Relaxed structures: Pnnm PtO2(010) on Fm-3m Mg2Si(110)

2 cells of PtO2(010) on 1 of Mg2Si(110), with [100] along [1-10]; the film is strained by +0.2% and −0.7% in the plane and +0.6% along its normal. The learned potential PET-MAD placed the film on the substrate, for up to three pairs of terminations. DFT then relaxed up to 6 Å on each side of the interface, with the rest of the substrate held and the rest of the film rigid, and the same atoms of each slab alone.

The interface (20 Mg, 40 O, 20 Pt and 10 Si atoms), relaxed in r2SCAN+rVV10:
90
Lattice="4.4702 0 0 0 6.3218 0 0 0 57.6" pbc="T T F"
Si 2.233 3.16 7.138
Mg 4.47 1.705 7.253
Mg 4.47 4.61 7.258
Si 0.001 0.001 9.355
Mg 2.236 1.607 9.376
Mg 2.237 4.716 9.377
Mg 0 1.58 11.629
Si 2.235 3.161 11.629
Mg 0 4.741 11.629
Si 0 0 13.864
Mg 2.235 1.58 13.864
Mg 2.235 4.741 13.864
Mg 0 1.58 16.099
Si 2.235 3.161 16.099
Mg 0 4.741 16.099
Si 0 0 18.334
Mg 2.235 1.58 18.334
Mg 2.235 4.741 18.334
Mg 0 1.58 20.569
Si 2.235 3.161 20.569
Mg 0 4.741 20.569
Mg 2.232 1.579 22.829
Si 4.468 6.305 22.772
Mg 2.23 4.723 22.868
Mg 0.002 1.606 24.951
Si 2.235 3.164 25.082
Mg 0.006 4.736 25.115
O 1.923 0.106 26.952
Si 3.586 0.147 27.088
Mg 1.676 1.937 27.639
O 0.301 3.373 27.927
Mg 1.71 4.773 27.977
Pt 3.942 1.693 28.928
Pt 3.956 5.036 28.984
O 3.537 0.219 30.157
O 3.579 3.345 30.165
O 1.405 4.934 30.244
O 1.38 1.771 30.262
Pt 2.023 3.347 31.329
Pt 1.997 0.197 31.359
O 2.596 1.779 32.443
O 2.608 4.924 32.434
O 0.371 0.189 32.516
O 0.388 3.352 32.516
Pt 4.223 1.77 33.595
Pt 4.223 4.931 33.596
O 3.59 0.189 34.661
O 3.59 3.35 34.661
O 1.354 1.771 34.792
O 1.354 4.932 34.792
Pt 1.995 0.185 35.863
Pt 1.995 3.346 35.863
O 2.64 1.759 36.935
O 2.64 4.92 36.935
O 0.403 0.178 37.066
O 0.403 3.339 37.066
Pt 4.231 1.764 38.14
Pt 4.231 4.925 38.14
O 3.59 0.189 39.213
O 3.59 3.35 39.213
O 1.354 1.771 39.344
O 1.354 4.932 39.344
Pt 1.995 0.185 40.416
Pt 1.995 3.346 40.416
O 2.64 1.759 41.487
O 2.64 4.92 41.487
O 0.403 0.178 41.618
O 0.403 3.339 41.618
Pt 4.231 1.764 42.692
Pt 4.231 4.925 42.692
O 3.59 0.189 43.766
O 3.59 3.35 43.766
O 1.354 1.771 43.897
O 1.354 4.932 43.897
Pt 1.995 0.185 44.968
Pt 1.995 3.346 44.968
O 2.636 1.765 46.039
O 2.636 4.926 46.039
O 0.387 0.185 46.138
O 0.387 3.346 46.138
Pt 4.237 1.767 47.225
Pt 4.237 4.928 47.225
O 3.66 0.184 48.391
O 1.379 1.768 48.353
O 3.66 3.345 48.391
O 1.379 4.929 48.353
Pt 1.958 0.19 49.444
Pt 1.958 3.351 49.444
O 2.402 1.769 50.533
O 2.402 4.929 50.533

The strained slab of Pnnm PtO2(010) alone (40 O and 20 Pt atoms), relaxed in r2SCAN+rVV10:
60
Lattice="4.4702 0 0 0 6.3218 0 0 0 35.84" pbc="T T F"
O 0.069 0.164 6.613
O 0.069 3.325 6.613
Pt 4.173 1.746 7.719
Pt 4.173 4.907 7.719
O 3.615 0.165 8.828
O 1.394 1.743 8.847
O 3.615 3.326 8.828
O 1.395 4.904 8.847
Pt 2.001 0.163 9.975
Pt 2.001 3.324 9.974
O 2.618 1.743 11.051
O 2.618 4.904 11.051
O 0.388 0.162 11.169
O 0.388 3.323 11.169
Pt 4.219 1.743 12.235
Pt 4.219 4.904 12.235
O 3.586 0.162 13.3
O 3.586 3.323 13.3
O 1.35 1.744 13.431
O 1.35 4.905 13.431
Pt 1.991 0.158 14.502
Pt 1.991 3.319 14.502
O 2.635 1.732 15.573
O 2.635 4.893 15.573
O 0.399 0.151 15.705
O 0.399 3.312 15.705
Pt 4.227 1.737 16.778
Pt 4.227 4.898 16.778
O 3.586 0.162 17.852
O 3.586 3.323 17.852
O 1.35 1.744 17.983
O 1.35 4.905 17.983
Pt 1.991 0.158 19.054
Pt 1.991 3.319 19.054
O 2.635 1.732 20.125
O 2.635 4.893 20.125
O 0.399 0.151 20.257
O 0.399 3.312 20.257
Pt 4.227 1.737 21.331
Pt 4.227 4.898 21.331
O 3.586 0.162 22.404
O 3.586 3.323 22.404
O 1.35 1.744 22.535
O 1.35 4.905 22.535
Pt 1.991 0.158 23.606
Pt 1.991 3.319 23.606
O 2.632 1.738 24.677
O 2.632 4.899 24.677
O 0.383 0.158 24.776
O 0.383 3.319 24.776
Pt 4.233 1.74 25.863
Pt 4.233 4.901 25.863
O 3.656 0.158 27.03
O 1.375 1.741 26.992
O 3.656 3.318 27.03
O 1.375 4.902 26.992
Pt 1.953 0.163 28.082
Pt 1.953 3.324 28.082
O 2.397 1.742 29.172
O 2.397 4.903 29.172
